Relaxed structures: amorphous Fe71Zr17Co12

A learned potential made each cell by melting and quenching, and DFT then relaxed it at 0 K.

A cell of the glass, with its volume free (12 Co, 71 Fe and 17 Zr atoms), relaxed in r2SCAN:
100
Lattice="11.0974 0 0 0 11.0974 0 0 0 11.0974" pbc="T T T"
Co 5.544 6.234 0.041
Fe 11.018 8.936 0.138
Fe 3.913 9.941 0.091
Fe 8.626 9.031 0.382
Fe 0.378 6.299 0.484
Co 5.747 0.215 0.59
Fe 6.111 8.775 0.701
Fe 0.387 3.864 0.799
Co 9.356 5.039 0.83
Fe 7.585 6.695 0.922
Co 3.398 0.931 1.139
Fe 5.171 2.584 1.147
Co 2.75 3.135 1.096
Fe 7.113 4.093 1.114
Fe 0.731 1.519 1.183
Fe 9.553 0.349 1.334
Fe 3.852 7.539 1.343
Fe 7.468 1.698 1.415
Fe 1.58 10.311 1.552
Fe 4.729 4.973 1.779
Fe 9.816 7.184 1.837
Fe 7.418 10.464 2.061
Fe 2.036 5.087 2.16
Fe 9.53 2.842 2.317
Fe 10.345 9.443 2.493
Fe 4.178 9.839 2.491
Zr 1.398 7.683 2.607
Fe 5.792 7.37 2.731
Co 10.822 5.134 2.834
Fe 7.993 8.239 2.828
Fe 5.422 0.923 2.879
Fe 2.376 0.987 3.163
Fe 0.984 2.978 3.19
Fe 10.853 0.711 3.346
Fe 6.56 3.14 3.4
Zr 8.2 5.325 3.492
Co 3.569 6.23 3.521
Zr 3.854 3.204 3.592
Fe 8.014 1.187 3.738
Fe 2.028 9.877 3.948
Co 8.834 10.034 4.137
Fe 6.104 10.145 4.106
Fe 5.639 5.416 4.302
Fe 10.151 3.117 4.606
Fe 3.834 0.103 4.84
Zr 10.114 7.21 4.842
Zr 4.13 8.306 4.927
Zr 1.523 5.017 4.978
Fe 0.04 9.681 5.013
Fe 5.741 1.485 5.263
Fe 1.2 0.741 5.363
Fe 1.666 7.682 5.371
Zr 7.105 8.143 5.402
Fe 9.758 0.726 5.523
Fe 2.569 2.522 5.727
Co 4.994 3.69 5.93
Fe 7.468 10.99 5.911
Zr 7.891 2.762 6.106
Fe 4.114 5.829 6.206
Fe 9.655 4.96 6.46
Fe 9.26 9.398 6.479
Fe 2.274 9.896 6.544
Fe 5.216 10.2 6.658
Zr 6.936 5.65 6.788
Fe 4.071 1.297 7.022
Zr 11.085 2.599 7.128
Fe 0.201 8.3 7.152
Fe 0.634 5.864 7.267
Fe 11.085 10.795 7.28
Fe 5.402 7.973 7.665
Fe 8.861 0.428 7.847
Co 9.27 7.05 7.777
Zr 2.933 3.894 7.94
Zr 2.729 7.424 7.924
Fe 7.379 9.469 7.909
Fe 6.48 0.904 7.988
Fe 1.985 0.891 8.142
Fe 5.815 3.273 8.114
Fe 8.637 2.642 8.676
Fe 4.997 5.8 8.699
Fe 3.601 9.985 8.694
Fe 9.619 9.234 9
Fe 1.129 9.611 8.96
Fe 0.368 7.269 9.342
Zr 10.704 4.642 9.385
Fe 7.113 7.704 9.612
Fe 5.868 10.101 9.566
Zr 4.206 1.455 9.743
Zr 7.58 4.925 9.666
Zr 10.664 0.735 9.853
Fe 4.512 7.945 9.956
Fe 1.676 2.665 10.13
Fe 6.791 2.278 10.21
Fe 7.96 0.079 10.358
Fe 4.933 4.029 10.39
Co 9.382 7.023 10.385
Co 1.968 11.089 10.473
Zr 2.732 5.559 10.619
Fe 2.2 8.352 10.72
Fe 9.206 2.761 11.027

A cell of the glass, with its volume free (12 Co, 71 Fe and 17 Zr atoms), relaxed in r2SCAN:
100
Lattice="11.0929 0 0 0 11.0929 0 0 0 11.0929" pbc="T T T"
Zr 3.216 7.53 0.031
Zr 1.639 2.616 0.14
Fe 9.815 1.721 0.397
Zr 4.191 4.619 0.481
Zr 6.553 0.397 0.66
Fe 4.061 1.734 0.678
Zr 2.773 10.613 0.669
Fe 6.866 4.823 0.928
Fe 1.365 5.305 1.139
Fe 7.948 7.215 1.139
Fe 7.75 2.536 1.321
Fe 10.244 6.963 1.413
Zr 9.264 9.828 1.387
Zr 9.527 4.397 1.678
Fe 6.374 8.971 1.668
Fe 5.456 6.818 1.752
Fe 0.381 0.385 1.906
Zr 1.003 8.433 2.22
Fe 5.402 2.566 2.305
Fe 3.847 8.795 2.447
Co 0.465 2.925 2.597
Fe 3.135 6.358 2.615
Fe 2.795 3.941 2.726
Fe 5.046 10.823 2.663
Fe 9.388 1.451 2.804
Zr 2.888 1.291 3.141
Fe 5.111 4.883 3.138
Fe 7.563 6.07 3.248
Co 7.211 3.685 3.376
Fe 7.141 1.323 3.637
Fe 9.345 7.822 3.574
Zr 0.678 5.694 3.768
Fe 10.217 10.204 3.838
Co 1.649 10.199 4.049
Zr 7.276 9.808 4.075
Fe 0.265 1.251 4.289
Zr 5.153 7.365 4.335
Fe 2.487 7.825 4.502
Fe 1.61 3.168 4.699
Fe 4.361 3.022 4.82
Fe 3.921 9.813 4.765
Zr 9.428 3.456 4.894
Fe 5.251 0.638 5.04
Co 0.164 8.448 5.045
Fe 3.267 5.312 5.147
Fe 6.423 4.956 5.213
Fe 9.057 0.775 5.341
Fe 7.497 7.262 5.445
Fe 2.494 0.852 5.723
Fe 6.683 2.577 5.837
Zr 9.741 6.342 6.01
Fe 0.167 10.716 6.021
Fe 9.009 9.266 6.058
Fe 0.713 4.575 6.363
Fe 1.384 6.915 6.37
Fe 2.065 9.381 6.531
Fe 6.188 8.973 6.552
Fe 0.053 2.107 6.662
Co 2.677 3.083 6.728
Fe 3.798 7.796 6.747
Fe 7.093 0.281 6.8
Co 5.616 6.355 6.97
Fe 4.495 1.642 7.125
Fe 4.961 4.098 7.129
Fe 4.241 10.367 7.154
Fe 7.541 4.468 7.301
Fe 8.606 2.245 7.389
Co 2.752 5.299 7.583
Fe 9.701 0.143 7.699
Fe 9.863 4.164 7.934
Zr 10.93 8.76 8.066
Zr 1.755 0.675 8.281
Fe 0.235 5.944 8.347
Zr 7.757 7.064 8.27
Co 8.035 9.59 8.252
Fe 6.342 2.389 8.405
Fe 1.194 3.492 8.523
Fe 2.237 7.462 8.64
Fe 5.17 8.373 8.822
Co 5.945 10.682 8.819
Co 4.367 6.114 9.021
Co 3.724 3.259 9.114
Fe 10.406 2.006 9.178
Fe 3.085 9.618 9.156
Fe 7.942 0.926 9.431
Fe 6.244 4.722 9.403
Fe 4.269 0.934 9.573
Fe 2.151 5.181 9.898
Fe 8.328 3.334 9.966
Fe 9.585 10.453 9.982
Fe 10.805 4.338 10.278
Fe 9.414 7.982 10.306
Fe 8.726 5.677 10.367
Fe 7.307 9.128 10.417
Fe 0.42 6.785 10.525
Fe 0.464 0.334 10.563
Fe 6.159 6.854 10.598
Fe 0.693 9.109 10.641
Fe 5.918 2.752 10.725
Co 4.976 9.569 10.96

A cell of the glass, with its volume free (12 Co, 71 Fe and 17 Zr atoms), relaxed in r2SCAN:
100
Lattice="11.0887 0 0 0 11.0887 0 0 0 11.0887" pbc="T T T"
Fe 10.984 4.184 0.111
Fe 4.43 6.664 0.118
Zr 3.618 0.69 0.154
Fe 7.69 9.422 0.308
Co 1.214 11.068 0.351
Fe 2.062 5.469 0.539
Co 8.541 0.91 0.64
Fe 8.772 5.341 0.765
Fe 5.291 9.164 0.849
Fe 3.757 3.747 0.937
Zr 2.412 8.549 1.007
Fe 6.37 0.28 1.116
Fe 1.344 2.355 1.375
Fe 7.535 2.958 1.403
Fe 6.674 7.056 1.443
Fe 9.138 7.818 1.46
Co 5.924 4.745 1.855
Fe 10.661 0.59 1.992
Co 0.037 9.044 2.121
Fe 10.638 6.037 2.169
Fe 5.326 2.342 2.291
Fe 3.893 6 2.295
Fe 8.847 10.215 2.347
Zr 9.937 3.355 2.413
Co 1.781 0.019 2.535
Zr 4.323 10.819 2.818
Fe 4.41 8.166 2.93
Fe 6.756 9.151 2.888
Fe 3.099 2.187 2.985
Fe 7.948 5.304 3.091
Zr 1.762 4.578 3.237
Fe 6.826 0.613 3.334
Fe 1.234 7.318 3.285
Fe 9.121 1.189 3.805
Fe 7.145 3.061 3.818
Fe 0.678 1.908 3.869
Co 6.049 6.958 3.94
Zr 9.085 7.657 4.015
Fe 2.398 9.185 4.14
Zr 4.833 4.587 4.481
Zr 10.993 10.279 4.467
Fe 2.544 0.439 4.71
Fe 10.701 5.629 4.711
Fe 3.236 7.031 4.695
Fe 4.91 1.735 4.848
Fe 8.135 10.157 4.756
Fe 2.667 2.883 5.275
Fe 7.278 1.18 5.535
Fe 7.264 5.608 5.524
Zr 5.013 9.881 5.534
Zr 9.132 3.418 5.57
Co 0.535 3.568 5.597
Fe 0.672 7.657 5.672
Fe 7.296 8.23 6.028
Fe 6.513 3.26 6.24
Fe 5.149 7.07 6.209
Fe 0.782 1.287 6.301
Fe 9.532 0.651 6.406
Fe 9.562 8.97 6.436
Fe 1.759 9.975 6.635
Fe 9.21 6.525 6.651
Fe 3.22 1.054 6.808
Zr 2.624 5.612 6.867
Fe 4.243 3.216 7.027
Fe 10.984 5.135 7.179
Fe 7.563 10.526 7.156
Fe 5.574 1.027 7.277
Fe 5.608 5.069 7.452
Fe 3.19 8.279 7.467
Fe 7.907 1.91 7.829
Fe 1.974 3.139 7.771
Fe 8.044 4.452 7.838
Fe 5.743 8.957 7.899
Fe 10.705 10.336 7.891
Fe 7.227 6.8 8.035
Zr 0.081 7.557 8.336
Co 3.834 10.542 8.334
Zr 10.453 2.82 8.419
Co 6.072 3.006 8.71
Fe 4.712 6.783 8.706
Fe 8.358 8.985 8.692
Zr 1.483 0.676 8.918
Co 3.964 1.976 9.071
Fe 9.096 0.375 9.236
Fe 1.109 5.013 9.279
Fe 3.73 4.5 9.433
Fe 9.621 5.295 9.428
Fe 1.843 9.29 9.42
Zr 6.356 11.064 9.64
Fe 2.489 6.94 9.668
Fe 4.129 8.882 9.89
Fe 6.364 7.978 10.07
Zr 6.579 5.111 10.239
Co 1.914 2.952 10.28
Co 8.583 3.037 10.322
Fe 8.681 7.289 10.328
Zr 10.341 9.705 10.758
Fe 10.599 1.671 10.881
Fe 5.765 2.475 10.977
Fe 0.034 6.816 11.01

A cell of the glass, with its volume free (12 Co, 71 Fe and 17 Zr atoms), relaxed in r2SCAN:
100
Lattice="11.0917 0 0 0 11.0917 0 0 0 11.0917" pbc="T T T"
Fe 2.363 1.531 0.139
Zr 9.372 6.37 0.184
Fe 0.453 11.079 0.186
Co 11.045 8.601 0.297
Fe 5.29 6.273 0.432
Zr 7.2 1.654 0.557
Fe 6.551 4.351 0.58
Fe 5.621 10.211 0.645
Zr 8.749 9.825 0.733
Fe 0.375 2.545 0.88
Zr 3.61 4.069 0.865
Fe 9.266 3.564 1.204
Co 3.007 6.684 1.268
Zr 2.64 9.519 1.371
Fe 0.612 4.942 1.479
Fe 7.359 6.747 1.781
Fe 9.835 1.103 1.854
Co 4.919 8.134 1.901
Zr 3.956 1.092 2.308
Fe 11.037 9.982 2.348
Fe 1.27 0.883 2.361
Fe 5.762 2.931 2.463
Co 1.895 3.159 2.553
Fe 7.654 4.359 2.734
Fe 9.593 5.71 2.74
Zr 0.76 7.393 2.657
Fe 6.88 8.981 2.678
Fe 9.235 8.135 2.815
Fe 6.515 0.398 2.942
Zr 5.34 5.748 3.13
Co 2.361 5.457 3.352
Fe 8.767 10.628 3.355
Fe 8.256 2.044 3.526
Zr 10.664 3.382 3.719
Co 3.343 7.732 3.659
Fe 4.792 9.858 3.662
Fe 3.752 3.603 3.855
Fe 10.825 0.692 4.122
Zr 2.067 10.224 4.376
Fe 2.172 1.891 4.511
Fe 7.946 7.042 4.5
Fe 10.592 9.091 4.55
Fe 10.432 6.302 4.896
Fe 5.533 7.902 4.888
Fe 4.527 0.957 4.961
Fe 8.424 4.614 4.953
Fe 7.506 9.444 5.033
Zr 6.113 3.312 5.082
Co 6.889 0.632 5.219
Fe 3.929 5.747 5.417
Fe 1.6 7.327 5.398
Fe 1.51 4.604 5.46
Fe 9.368 11.041 5.682
Fe 6.401 5.891 6.044
Fe 3.473 8.71 5.971
Fe 8.707 2.218 6.106
Fe 3.418 3.079 6.229
Fe 10.22 4.283 6.425
Fe 5.357 10.091 6.49
Zr 0.622 1.723 6.587
Fe 3.158 0.487 6.847
Fe 8.685 6.26 6.809
Co 7.029 8.091 6.904
Zr 9.636 8.71 6.913
Fe 1.117 9.633 7.044
Fe 5.649 1.849 7.203
Fe 0.343 6.316 7.193
Fe 7.526 10.833 7.321
Fe 5.082 4.47 7.446
Fe 4.763 7.256 7.433
Fe 7.661 4.054 7.463
Fe 2.785 5.349 7.463
Fe 9.791 0.599 7.968
Fe 2.239 7.652 7.961
Fe 0.86 4.101 8.104
Co 3.634 9.708 8.169
Co 9.785 2.974 8.343
Fe 7.68 1.83 8.665
Fe 9.731 5.447 8.723
Fe 1.573 0.115 8.779
Zr 3.211 2.605 8.817
Fe 6.202 9.149 8.825
Zr 6.797 6.138 9.094
Fe 10.834 7.728 9.105
Fe 5.582 0.501 9.204
Fe 8.469 8.286 9.269
Fe 0.609 2.042 9.526
Fe 5.879 3.322 9.47
Fe 4.13 5.418 9.489
Fe 10.406 10.063 9.451
Fe 7.913 10.728 9.643
Fe 1.681 9.104 9.813
Fe 8.28 3.837 10.026
Zr 1.501 6.063 10.132
Zr 4.188 8.077 10.143
Fe 3.525 10.805 10.285
Fe 10.764 4.073 10.385
Fe 9.593 1.512 10.456
Co 4.725 1.874 10.973
Co 6.775 8.231 11.082
